Relaxed structures from a DFT study of the ligand transfer O* + MoF6 → O-MoF5* + F*, which hands F to a top Al atom (originally bonded to 3 O) on bare α-Al2O3(0001)

They can include metastable forms and reference structures, such as a clean host or a free molecule. Learned potentials proposed many of the starting structures, and made any amorphous part.

A slab (Al56F6MoO84), relaxed in r2SCAN+rVV10 with the first 35 atoms held:
147
Lattice="12.5758 0 0 -6.2879 10.891 0 0 0 25" pbc="T T F"
Al 0.001 0 6
Al 8.085 1.556 6
Al 3.594 3.112 6
Al -0.897 4.668 6
Al 7.187 6.224 6
Al 2.696 7.78 6
Al -1.796 9.335 6
O 11.002 0.59 6.137
O 1.299 1.069 6.137
O 3.871 1.453 6.137
O 6.511 2.146 6.137
O 9.383 2.625 6.137
O -0.621 3.009 6.137
O 2.019 3.702 6.137
O 4.892 4.181 6.137
O 7.464 4.565 6.137
O -2.472 5.258 6.137
O 0.401 5.737 6.137
O 2.972 6.121 6.137
O 5.612 6.814 6.137
O -4.091 7.293 6.137
O -1.519 7.677 6.137
O 1.121 8.369 6.137
O 3.994 8.848 6.137
O 6.565 9.233 6.137
O -3.37 9.925 6.137
O -0.498 10.404 6.137
O 2.074 10.789 6.137
Al 5.391 1.038 7.002
Al 0.899 2.594 7.002
Al 8.984 4.149 7.002
Al 4.492 5.705 7.002
Al 0.001 7.261 7.002
Al -4.491 8.817 7.002
Al 3.594 10.373 7.002
Al 2.693 0.519 7.281
Al 10.782 2.077 7.285
Al 6.289 3.63 7.277
Al 1.797 5.188 7.287
Al -2.691 6.743 7.284
Al 5.388 8.301 7.285
Al 0.9 9.851 7.28
O 4.274 0.057 8.28
O 6.794 0.548 8.263
O 9.601 0.927 8.272
O -0.214 1.623 8.286
O 2.3 2.116 8.28
O 5.101 2.487 8.272
O 7.867 3.178 8.285
O 10.387 3.675 8.281
O 0.611 4.048 8.287
O 3.381 4.732 8.283
O 5.891 5.235 8.278
O 8.693 5.597 8.283
O -1.112 6.29 8.278
O 1.4 6.788 8.276
O 4.215 7.16 8.294
O 6.962 7.847 8.284
O -3.093 8.344 8.279
O -0.288 8.712 8.28
O 2.485 9.395 8.283
O 4.998 9.899 8.285
O -4.78 10.273 8.284
Al 7.184 6.229 9.138
Al -0.001 0.008 9.184
Al 8.1 1.538 9.151
Al 3.592 3.11 9.162
Al -0.899 4.679 9.185
Al 2.692 7.779 9.176
Al -1.797 9.323 9.179
Al 5.375 1.002 9.558
Al 0.896 2.606 9.591
Al 8.998 4.147 9.608
Al 4.482 5.722 9.619
Al 0.003 7.266 9.587
Al -4.493 8.839 9.59
Al 3.606 10.368 9.594
O 6.693 1.98 10.399
O 9.201 2.511 10.446
O 8.313 7.202 10.438
O 8.384 0.101 10.478
O 11.176 0.487 10.491
O 1.121 0.992 10.486
O 3.899 1.677 10.474
O -0.614 3.228 10.492
O 2.21 3.605 10.47
O 4.744 4.094 10.461
O 7.411 4.798 10.474
O -2.287 5.16 10.459
O 0.217 5.657 10.487
O 2.963 6.349 10.457
O 5.792 6.67 10.55
O -1.51 7.889 10.479
O 1.293 8.264 10.484
O 3.822 8.751 10.489
O 6.574 9.449 10.486
O -3.193 9.829 10.483
O -0.681 10.303 10.469
Al 6.32 3.51 11.25
Al 2.707 0.549 11.477
Al 10.768 2.107 11.498
Al 1.805 5.206 11.464
Al -2.682 6.739 11.474
Al 5.379 8.294 11.515
Al 0.903 9.867 11.477
Al 8.109 1.576 11.741
Al 3.615 3.171 11.749
Al 7.25 6.301 11.681
Al -0.001 0.016 11.765
Al -0.926 4.668 11.781
Al 2.709 7.784 11.753
Al -1.79 9.357 11.762
O 7.656 3.16 12.468
O 4.117 0.012 12.62
O 6.959 0.491 12.602
O 9.598 1.159 12.643
O -0.395 1.549 12.63
O 2.503 2.046 12.62
O 5.171 2.783 12.571
O 10.489 3.591 12.63
O 0.624 4.265 12.62
O 3.234 4.689 12.58
O 8.687 5.792 12.559
O -1.298 6.208 12.632
O 1.592 6.683 12.646
O 4.212 7.348 12.641
O 6.824 7.775 12.592
O -2.917 8.243 12.619
O -0.271 8.932 12.624
O 2.301 9.317 12.621
O 5.171 9.794 12.64
O -4.759 10.509 12.636
Al 5.397 1.106 12.793
Al 0.914 2.609 12.778
Al 0.008 7.272 12.768
Al -4.474 8.858 12.827
Al 3.595 10.388 12.791
Al 8.926 4.161 13.083
O 6.099 5.409 13.41
Al 4.231 5.809 13.377
F 8.29 4.306 14.743
F 4.322 5.525 15.078
F 5.95 7.278 15.134
Mo 6.603 5.54 15.158
F 8.153 6.484 15.432
F 6.099 3.798 15.475
F 6.189 5.667 16.947

A slab (Al56F6MoO84), relaxed in r2SCAN+rVV10 with the first 35 atoms held:
147
Lattice="12.5758 0 0 -6.2879 10.891 0 0 0 25" pbc="T T F"
Al 0.001 0 6
Al 8.085 1.556 6
Al 3.594 3.112 6
Al -0.897 4.668 6
Al 7.187 6.224 6
Al 2.696 7.78 6
Al -1.796 9.335 6
O 11.002 0.59 6.137
O 1.299 1.069 6.137
O 3.871 1.453 6.137
O 6.511 2.146 6.137
O 9.383 2.625 6.137
O -0.621 3.009 6.137
O 2.019 3.702 6.137
O 4.892 4.181 6.137
O 7.464 4.565 6.137
O -2.472 5.258 6.137
O 0.401 5.737 6.137
O 2.972 6.121 6.137
O 5.612 6.814 6.137
O -4.091 7.293 6.137
O -1.519 7.677 6.137
O 1.121 8.369 6.137
O 3.994 8.848 6.137
O 6.565 9.233 6.137
O -3.37 9.925 6.137
O -0.498 10.404 6.137
O 2.074 10.789 6.137
Al 5.391 1.038 7.002
Al 0.899 2.594 7.002
Al 8.984 4.149 7.002
Al 4.492 5.705 7.002
Al 0.001 7.261 7.002
Al -4.491 8.817 7.002
Al 3.594 10.373 7.002
Al 2.698 0.521 7.285
Al 10.78 2.075 7.277
Al 6.288 3.632 7.287
Al 1.801 5.187 7.284
Al -2.697 6.745 7.284
Al 5.391 8.295 7.28
Al 0.897 9.854 7.281
O 4.278 0.067 8.286
O 6.792 0.561 8.28
O 9.592 0.931 8.272
O -0.218 1.622 8.285
O 2.303 2.119 8.281
O 5.102 2.493 8.287
O 7.873 3.176 8.283
O 10.383 3.679 8.277
O 0.608 4.041 8.283
O 3.38 4.734 8.278
O 5.892 5.232 8.276
O 8.706 5.604 8.294
O -1.123 6.291 8.284
O 1.398 6.788 8.279
O 4.203 7.156 8.28
O 6.976 7.839 8.283
O -3.087 8.343 8.285
O -0.289 8.717 8.284
O 2.478 9.392 8.28
O 4.998 9.884 8.263
O -4.771 10.262 8.271
Al -0.901 4.673 9.138
Al 8.083 1.554 9.162
Al 3.592 3.123 9.186
Al 7.184 6.223 9.176
Al 2.695 7.767 9.179
Al -1.798 9.343 9.185
Al -6.272 10.873 9.151
Al 5.387 1.051 9.591
Al 0.914 2.591 9.608
Al 8.974 4.166 9.619
Al 4.494 5.711 9.587
Al -0.001 7.283 9.59
Al -4.479 8.812 9.594
Al 3.578 10.337 9.558
O 11.184 0.424 10.399
O 1.116 0.955 10.446
O 0.229 5.647 10.437
O 8.391 0.122 10.474
O 3.877 1.672 10.492
O 6.701 2.05 10.47
O 9.236 2.538 10.461
O -0.673 3.242 10.474
O 2.204 3.604 10.459
O 4.709 4.101 10.487
O 7.454 4.794 10.457
O -2.292 5.114 10.549
O 2.982 6.333 10.48
O 5.785 6.708 10.484
O 8.313 7.196 10.489
O -1.511 7.893 10.485
O 1.298 8.273 10.483
O 3.811 8.747 10.469
O 6.587 9.436 10.478
O -3.196 9.822 10.491
O -0.676 10.327 10.486
Al 10.811 1.954 11.25
Al 2.683 0.551 11.497
Al 6.296 3.65 11.464
Al 1.809 5.183 11.475
Al -2.705 6.738 11.515
Al 5.394 8.311 11.477
Al 0.911 9.884 11.477
Al 0.025 0.02 11.741
Al 8.107 1.616 11.749
Al -0.834 4.746 11.679
Al 3.565 3.113 11.782
Al 7.2 6.228 11.753
Al 2.701 7.801 11.762
Al -1.797 9.351 11.765
O -0.428 1.604 12.467
O 6.995 0.49 12.62
O 9.662 1.227 12.571
O 2.404 2.035 12.63
O 5.116 2.709 12.62
O 7.725 3.134 12.58
O 0.602 4.236 12.559
O 3.193 4.652 12.632
O 6.083 5.127 12.647
O 8.704 5.792 12.641
O -1.26 6.219 12.592
O 1.574 6.687 12.62
O 4.221 7.377 12.624
O 6.793 7.761 12.621
O -2.913 8.239 12.641
O -0.267 8.953 12.636
O 2.32 9.347 12.62
O 5.163 9.826 12.602
O -4.775 10.494 12.642
O -2.192 10.885 12.629
Al 5.406 1.053 12.779
Al 4.5 5.716 12.769
Al 0.017 7.301 12.83
Al -4.489 8.832 12.791
Al 3.601 10.441 12.792
Al 0.84 2.605 13.083
O -1.988 3.853 13.414
Al 8.72 4.254 13.38
F 0.204 2.749 14.743
F 8.809 3.973 15.08
F -2.135 5.723 15.137
Mo -1.482 3.986 15.16
F 0.069 4.929 15.428
F 10.588 2.245 15.477
F -1.89 4.112 16.95

A slab (Al56F6MoO84), relaxed in r2SCAN+rVV10 with the first 35 atoms held:
147
Lattice="12.5758 0 0 -6.2879 10.891 0 0 0 25" pbc="T T F"
Al 0.001 0 6
Al 8.085 1.556 6
Al 3.594 3.112 6
Al -0.897 4.668 6
Al 7.187 6.224 6
Al 2.696 7.78 6
Al -1.796 9.335 6
O 11.002 0.59 6.137
O 1.299 1.069 6.137
O 3.871 1.453 6.137
O 6.511 2.146 6.137
O 9.383 2.625 6.137
O -0.621 3.009 6.137
O 2.019 3.702 6.137
O 4.892 4.181 6.137
O 7.464 4.565 6.137
O -2.472 5.258 6.137
O 0.401 5.737 6.137
O 2.972 6.121 6.137
O 5.612 6.814 6.137
O -4.091 7.293 6.137
O -1.519 7.677 6.137
O 1.121 8.369 6.137
O 3.994 8.848 6.137
O 6.565 9.233 6.137
O -3.37 9.925 6.137
O -0.498 10.404 6.137
O 2.074 10.789 6.137
Al 5.391 1.038 7.002
Al 0.899 2.594 7.002
Al 8.984 4.149 7.002
Al 4.492 5.705 7.002
Al 0.001 7.261 7.002
Al -4.491 8.817 7.002
Al 3.594 10.373 7.002
Al 2.696 0.522 7.283
Al 10.781 2.073 7.275
Al 6.284 3.632 7.283
Al 1.803 5.187 7.283
Al -2.696 6.745 7.279
Al 5.39 8.298 7.286
Al 0.899 9.85 7.283
O 4.268 0.069 8.284
O 6.789 0.554 8.277
O 9.59 0.924 8.266
O -0.215 1.62 8.275
O 2.307 2.125 8.283
O 5.102 2.489 8.282
O 7.864 3.176 8.279
O 10.385 3.661 8.266
O 0.623 4.049 8.273
O 3.384 4.732 8.286
O 5.895 5.223 8.283
O 8.695 5.597 8.284
O -1.115 6.289 8.286
O 1.401 6.779 8.285
O 4.207 7.156 8.284
O 6.971 7.845 8.28
O -3.089 8.347 8.284
O -0.291 8.709 8.288
O 2.481 9.395 8.279
O 4.991 9.901 8.273
O -4.77 10.273 8.285
Al 8.086 1.545 9.135
Al -0.884 4.655 9.142
Al -0.001 0.005 9.163
Al 3.605 3.123 9.191
Al 7.176 6.22 9.166
Al 2.701 7.776 9.183
Al -1.799 9.353 9.176
Al 5.378 1.044 9.596
Al 0.929 2.597 9.582
Al 8.957 4.108 9.603
Al 4.494 5.706 9.606
Al 0.023 7.265 9.602
Al -4.511 8.847 9.613
Al 3.592 10.355 9.58
O 9.199 2.475 10.426
O -0.596 3.227 10.437
O -2.277 5.098 10.408
O 8.318 7.198 10.436
O 6.54 9.468 10.44
O 8.378 0.09 10.49
O 11.144 0.489 10.478
O 1.111 0.981 10.459
O 3.874 1.665 10.492
O 6.684 2.046 10.452
O 2.194 3.61 10.488
O 4.727 4.096 10.502
O 7.508 4.805 10.518
O 0.178 5.649 10.502
O 2.974 6.334 10.484
O 5.806 6.708 10.477
O -1.553 7.892 10.47
O 1.309 8.266 10.457
O 3.815 8.753 10.479
O -3.192 9.776 10.533
O -0.702 10.304 10.463
Al -2.685 6.664 11.113
Al 10.808 2.108 11.353
Al 2.68 0.519 11.502
Al 1.781 5.211 11.503
Al 5.418 8.312 11.48
Al 0.869 9.823 11.462
Al 6.358 3.656 11.556
Al 0.01 0.005 11.737
Al 8.013 1.534 11.66
Al -0.933 4.645 11.747
Al 3.605 3.132 11.771
Al 7.207 6.26 11.769
Al 2.696 7.783 11.766
Al -1.834 9.335 11.799
O 10.522 3.54 12.545
O 6.938 0.431 12.59
O -0.42 1.544 12.578
O 2.459 2.031 12.628
O 5.128 2.705 12.642
O 7.744 3.03 12.619
O 0.58 4.27 12.639
O 3.204 4.663 12.637
O 8.863 5.949 12.591
O -1.371 6.296 12.565
O 1.543 6.697 12.626
O 4.234 7.368 12.619
O 6.866 7.81 12.566
O -0.297 8.887 12.553
O 2.295 9.322 12.625
O 5.156 9.816 12.62
O -4.77 10.485 12.576
O -2.201 10.863 12.648
O 9.543 1.212 12.721
O 6.115 5.15 12.659
Al 5.382 1.044 12.835
Al 0.88 2.606 12.818
Al 4.522 5.714 12.824
Al 3.581 10.404 12.795
Al 0.04 7.316 13.132
O -2.959 8.265 13.071
Al -4.721 8.981 13.392
Al 9.23 2.918 13.505
Mo -2.773 6.589 14.075
F -0.694 7.29 14.683
F -1.881 5.145 14.774
F 8.3 5.865 14.863
F -4.988 9.065 15.016
F 9.238 2.823 15.145
F -2.905 7.638 15.56

A slab (Al56F6MoO84), relaxed in r2SCAN+rVV10 with the first 35 atoms held:
147
Lattice="12.5758 0 0 -6.2879 10.891 0 0 0 25" pbc="T T F"
Al 0.001 0 6
Al 8.085 1.556 6
Al 3.594 3.112 6
Al -0.897 4.668 6
Al 7.187 6.224 6
Al 2.696 7.78 6
Al -1.796 9.335 6
O 11.002 0.59 6.137
O 1.299 1.069 6.137
O 3.871 1.453 6.137
O 6.511 2.146 6.137
O 9.383 2.625 6.137
O -0.621 3.009 6.137
O 2.019 3.702 6.137
O 4.892 4.181 6.137
O 7.464 4.565 6.137
O -2.472 5.258 6.137
O 0.401 5.737 6.137
O 2.972 6.121 6.137
O 5.612 6.814 6.137
O -4.091 7.293 6.137
O -1.519 7.677 6.137
O 1.121 8.369 6.137
O 3.994 8.848 6.137
O 6.565 9.233 6.137
O -3.37 9.925 6.137
O -0.498 10.404 6.137
O 2.074 10.789 6.137
Al 5.391 1.038 7.002
Al 0.899 2.594 7.002
Al 8.984 4.149 7.002
Al 4.492 5.705 7.002
Al 0.001 7.261 7.002
Al -4.491 8.817 7.002
Al 3.594 10.373 7.002
Al 2.698 0.521 7.285
Al 10.78 2.075 7.277
Al 6.288 3.632 7.287
Al 1.801 5.187 7.284
Al -2.697 6.745 7.285
Al 5.391 8.295 7.28
Al 0.897 9.854 7.281
O 4.278 0.067 8.286
O 6.792 0.56 8.279
O 9.592 0.931 8.272
O -0.218 1.622 8.285
O 2.303 2.119 8.281
O 5.102 2.493 8.287
O 7.873 3.176 8.283
O 10.383 3.68 8.278
O 0.608 4.041 8.283
O 3.38 4.734 8.278
O 5.892 5.232 8.276
O 8.706 5.604 8.294
O -1.123 6.291 8.284
O 1.398 6.788 8.279
O 4.203 7.156 8.28
O 6.976 7.839 8.283
O -3.086 8.343 8.285
O -0.289 8.717 8.284
O 2.478 9.392 8.28
O 4.998 9.883 8.263
O -4.771 10.262 8.271
Al -0.9 4.673 9.138
Al 8.083 1.554 9.162
Al 3.592 3.123 9.185
Al 7.183 6.223 9.176
Al 2.695 7.767 9.179
Al -1.798 9.343 9.184
Al -6.272 10.873 9.151
Al 5.387 1.051 9.591
Al 0.914 2.591 9.608
Al 8.974 4.166 9.619
Al 4.495 5.711 9.587
Al -0.001 7.283 9.59
Al -4.478 8.812 9.594
Al 3.578 10.337 9.559
O 11.184 0.424 10.399
O 1.116 0.955 10.446
O 0.228 5.647 10.438
O 8.39 0.122 10.474
O 3.877 1.672 10.491
O 6.701 2.05 10.469
O 9.236 2.538 10.461
O -0.673 3.242 10.474
O 2.204 3.604 10.459
O 4.709 4.101 10.487
O 7.454 4.794 10.457
O -2.293 5.114 10.55
O 2.982 6.333 10.479
O 5.785 6.708 10.484
O 8.313 7.196 10.489
O -1.51 7.893 10.486
O 1.298 8.273 10.483
O 3.811 8.747 10.469
O 6.587 9.436 10.478
O -3.196 9.822 10.491
O -0.675 10.327 10.486
Al 10.811 1.954 11.25
Al 2.683 0.551 11.497
Al 6.296 3.65 11.464
Al 1.809 5.183 11.475
Al -2.705 6.738 11.515
Al 5.394 8.311 11.477
Al 0.911 9.884 11.477
Al 0.025 0.02 11.741
Al 8.107 1.616 11.749
Al -0.835 4.746 11.681
Al 3.565 3.113 11.781
Al 7.2 6.228 11.753
Al 2.702 7.802 11.762
Al -1.797 9.351 11.764
O -0.428 1.604 12.467
O 6.995 0.491 12.62
O 9.662 1.227 12.571
O 2.404 2.035 12.63
O 5.116 2.709 12.62
O 7.725 3.134 12.58
O 0.603 4.236 12.559
O 3.193 4.652 12.631
O 6.083 5.127 12.646
O 8.703 5.792 12.641
O -1.26 6.22 12.592
O 1.574 6.688 12.619
O 4.221 7.377 12.624
O 6.792 7.762 12.621
O -2.914 8.239 12.64
O -0.267 8.954 12.636
O 2.321 9.347 12.62
O 5.163 9.827 12.602
O -4.774 10.494 12.642
O -2.192 10.885 12.629
Al 5.406 1.053 12.779
Al 4.5 5.716 12.769
Al 0.017 7.302 12.827
Al -4.489 8.832 12.792
Al 3.601 10.442 12.793
Al 0.841 2.605 13.083
O -1.986 3.853 13.409
Al 8.723 4.253 13.377
F 0.206 2.75 14.742
F 8.813 3.967 15.078
F -2.137 5.721 15.134
Mo -1.482 3.984 15.157
F 0.068 4.93 15.427
F 10.591 2.242 15.474
F -1.894 4.111 16.946

A slab (Al56F6MoO84), relaxed in r2SCAN+rVV10 with the first 35 atoms held:
147
Lattice="12.5758 0 0 -6.2879 10.891 0 0 0 25" pbc="T T F"
Al 0.001 0 6
Al 8.085 1.556 6
Al 3.594 3.112 6
Al -0.897 4.668 6
Al 7.187 6.224 6
Al 2.696 7.78 6
Al -1.796 9.335 6
O 11.002 0.59 6.137
O 1.299 1.069 6.137
O 3.871 1.453 6.137
O 6.511 2.146 6.137
O 9.383 2.625 6.137
O -0.621 3.009 6.137
O 2.019 3.702 6.137
O 4.892 4.181 6.137
O 7.464 4.565 6.137
O -2.472 5.258 6.137
O 0.401 5.737 6.137
O 2.972 6.121 6.137
O 5.612 6.814 6.137
O -4.091 7.293 6.137
O -1.519 7.677 6.137
O 1.121 8.369 6.137
O 3.994 8.848 6.137
O 6.565 9.233 6.137
O -3.37 9.925 6.137
O -0.498 10.404 6.137
O 2.074 10.789 6.137
Al 5.391 1.038 7.002
Al 0.899 2.594 7.002
Al 8.984 4.149 7.002
Al 4.492 5.705 7.002
Al 0.001 7.261 7.002
Al -4.491 8.817 7.002
Al 3.594 10.373 7.002
Al 2.698 0.522 7.286
Al 10.781 2.075 7.277
Al 6.288 3.632 7.287
Al 1.801 5.187 7.284
Al -2.696 6.745 7.284
Al 5.391 8.295 7.28
Al 0.896 9.854 7.281
O 4.278 0.067 8.288
O 6.791 0.559 8.281
O 9.592 0.931 8.272
O -0.218 1.622 8.285
O 2.303 2.118 8.28
O 5.103 2.491 8.288
O 7.872 3.176 8.283
O 10.382 3.68 8.277
O 0.609 4.041 8.282
O 3.382 4.735 8.276
O 5.893 5.232 8.275
O 8.706 5.604 8.294
O -1.124 6.291 8.282
O 1.398 6.788 8.278
O 4.204 7.157 8.279
O 6.976 7.839 8.283
O -3.088 8.343 8.285
O -0.289 8.718 8.285
O 2.478 9.392 8.279
O 4.998 9.884 8.263
O -4.771 10.262 8.272
Al -0.899 4.674 9.138
Al 8.083 1.553 9.161
Al 3.593 3.123 9.185
Al 7.183 6.223 9.176
Al 2.694 7.767 9.178
Al -1.799 9.342 9.186
Al -6.272 10.874 9.152
Al 5.386 1.049 9.592
Al 0.914 2.593 9.609
Al 8.974 4.165 9.617
Al 4.496 5.71 9.586
Al -0.002 7.285 9.592
Al -4.479 8.814 9.593
Al 3.578 10.336 9.558
O 11.183 0.423 10.4
O 1.115 0.956 10.447
O 0.223 5.651 10.433
O 8.392 0.12 10.477
O 3.878 1.67 10.496
O 6.701 2.047 10.471
O 9.236 2.536 10.46
O -0.677 3.242 10.468
O 2.211 3.604 10.45
O 4.712 4.1 10.485
O 7.457 4.793 10.459
O 2.982 6.333 10.475
O 5.786 6.708 10.484
O 8.312 7.196 10.49
O -1.515 7.896 10.481
O 1.301 8.275 10.48
O 3.812 8.747 10.469
O 6.588 9.436 10.48
O -3.198 9.823 10.494
O -0.675 10.325 10.491
O -2.296 5.112 10.553
Al 10.814 1.955 11.246
Al 2.68 0.554 11.503
Al 6.295 3.65 11.462
Al 1.811 5.183 11.464
Al -2.704 6.743 11.506
Al 5.394 8.312 11.476
Al 0.91 9.876 11.481
Al 0.024 0.026 11.744
Al 8.107 1.609 11.745
Al -0.834 4.749 11.683
Al 3.56 3.112 11.784
Al 7.201 6.228 11.753
Al 2.7 7.8 11.761
Al -1.795 9.347 11.768
O -0.432 1.609 12.471
O 0.616 4.23 12.519
O 6.994 0.486 12.622
O 9.662 1.233 12.576
O 2.394 2.04 12.634
O 5.117 2.709 12.62
O 7.733 3.13 12.577
O 3.196 4.654 12.627
O 6.086 5.125 12.646
O 8.708 5.795 12.646
O -1.274 6.227 12.589
O 1.575 6.686 12.615
O 4.221 7.376 12.622
O 6.792 7.76 12.621
O -2.917 8.239 12.642
O -0.266 8.936 12.64
O 2.322 9.346 12.621
O 5.163 9.828 12.602
O -4.777 10.497 12.645
O -2.192 10.882 12.633
Al 5.405 1.052 12.775
Al 4.502 5.716 12.767
Al -4.492 8.836 12.781
Al 3.601 10.443 12.786
Al 0.019 7.284 12.866
Al 0.828 2.619 13.099
Al 8.739 4.248 13.358
O -1.947 3.921 13.486
F 0.176 2.814 14.737
F -0.192 5.222 14.891
F 8.774 4.003 15.064
Mo -1.533 4 15.272
F 10.467 2.296 15.622
F -2.296 5.447 16.073
F -0.624 3.754 16.869

A slab (Al56F6MoO84), relaxed in r2SCAN+rVV10 with the first 35 atoms held:
147
Lattice="12.5758 0 0 -6.2879 10.891 0 0 0 25" pbc="T T F"
Al 0.001 0 6
Al 8.085 1.556 6
Al 3.594 3.112 6
Al -0.897 4.668 6
Al 7.187 6.224 6
Al 2.696 7.78 6
Al -1.796 9.335 6
O 11.002 0.59 6.137
O 1.299 1.069 6.137
O 3.871 1.453 6.137
O 6.511 2.146 6.137
O 9.383 2.625 6.137
O -0.621 3.009 6.137
O 2.019 3.702 6.137
O 4.892 4.181 6.137
O 7.464 4.565 6.137
O -2.472 5.258 6.137
O 0.401 5.737 6.137
O 2.972 6.121 6.137
O 5.612 6.814 6.137
O -4.091 7.293 6.137
O -1.519 7.677 6.137
O 1.121 8.369 6.137
O 3.994 8.848 6.137
O 6.565 9.233 6.137
O -3.37 9.925 6.137
O -0.498 10.404 6.137
O 2.074 10.789 6.137
Al 5.391 1.038 7.002
Al 0.899 2.594 7.002
Al 8.984 4.149 7.002
Al 4.492 5.705 7.002
Al 0.001 7.261 7.002
Al -4.491 8.817 7.002
Al 3.594 10.373 7.002
Al 2.693 0.524 7.282
Al 10.779 2.072 7.28
Al 6.286 3.629 7.281
Al 1.802 5.187 7.284
Al -2.696 6.741 7.279
Al 5.391 8.3 7.288
Al 0.903 9.855 7.281
O 4.264 0.07 8.278
O 6.785 0.557 8.267
O 9.592 0.925 8.265
O -0.213 1.623 8.276
O 2.301 2.126 8.282
O 5.094 2.493 8.278
O 7.864 3.176 8.278
O 10.386 3.666 8.265
O 0.619 4.052 8.28
O 3.38 4.736 8.284
O 5.894 5.224 8.283
O 8.698 5.604 8.286
O -1.112 6.29 8.29
O 1.401 6.781 8.287
O 4.21 7.158 8.285
O 6.982 7.839 8.295
O -3.09 8.341 8.29
O -0.291 8.709 8.284
O 2.484 9.394 8.273
O 4.996 9.898 8.271
O -4.769 10.27 8.286
Al -0.887 4.649 9.149
Al -1.799 9.355 9.147
Al -0.002 0.004 9.166
Al 8.081 1.54 9.161
Al 3.592 3.123 9.183
Al 7.178 6.21 9.173
Al 2.702 7.786 9.177
Al 5.381 1.057 9.586
Al 0.908 2.595 9.593
Al 8.964 4.1 9.592
Al 4.495 5.715 9.598
Al 0.027 7.269 9.597
Al -4.503 8.839 9.621
Al 3.598 10.374 9.586
O 6.679 2.039 10.444
O 9.204 2.487 10.422
O -2.274 5.103 10.409
O 6.555 9.456 10.448
O -0.695 10.312 10.442
O 8.363 0.094 10.458
O 11.173 0.485 10.472
O 1.12 0.978 10.461
O 3.868 1.667 10.485
O -0.605 3.225 10.469
O 2.187 3.613 10.49
O 4.718 4.099 10.486
O 7.511 4.819 10.498
O 0.174 5.661 10.518
O 2.978 6.337 10.479
O 5.817 6.709 10.479
O 8.343 7.195 10.507
O -1.552 7.9 10.473
O 1.312 8.271 10.455
O 3.823 8.759 10.48
O -3.186 9.784 10.527
Al -2.658 6.647 11.144
Al 0.905 9.856 11.45
Al 2.676 0.525 11.502
Al 10.755 2.093 11.469
Al 6.316 3.644 11.478
Al 1.786 5.213 11.5
Al 5.428 8.305 11.469
Al 0.002 0.024 11.727
Al 8.081 1.562 11.724
Al -0.922 4.641 11.749
Al -1.782 9.395 11.715
Al 3.593 3.129 11.766
Al 7.232 6.245 11.794
Al 2.709 7.786 11.755
O 7.7 3.096 12.515
O -0.295 8.918 12.533
O 6.952 0.451 12.589
O 9.596 1.139 12.61
O -0.406 1.551 12.602
O 2.455 2.032 12.631
O 5.114 2.71 12.625
O 10.497 3.591 12.567
O 3.202 4.663 12.631
O 6.109 5.141 12.642
O -1.395 6.354 12.587
O 1.559 6.698 12.618
O 4.242 7.366 12.614
O 6.868 7.784 12.598
O 2.303 9.311 12.623
O 5.198 9.792 12.64
O -4.774 10.49 12.579
O -2.19 10.865 12.637
O 0.583 4.288 12.656
O 8.867 5.779 12.731
Al 5.395 1.057 12.826
Al 0.881 2.621 12.827
Al 4.522 5.711 12.816
Al 3.609 10.377 12.804
Al 0.062 7.344 13.073
O -2.993 8.268 13.119
Al 8.962 3.933 13.308
Al -4.851 9.022 13.435
Mo -2.696 6.825 14.216
F -0.627 7.369 14.658
F -1.908 5.288 14.832
F 8.74 3.748 14.938
F 8.244 6.43 14.931
F -4.946 9.12 15.074
F -2.648 7.81 15.749
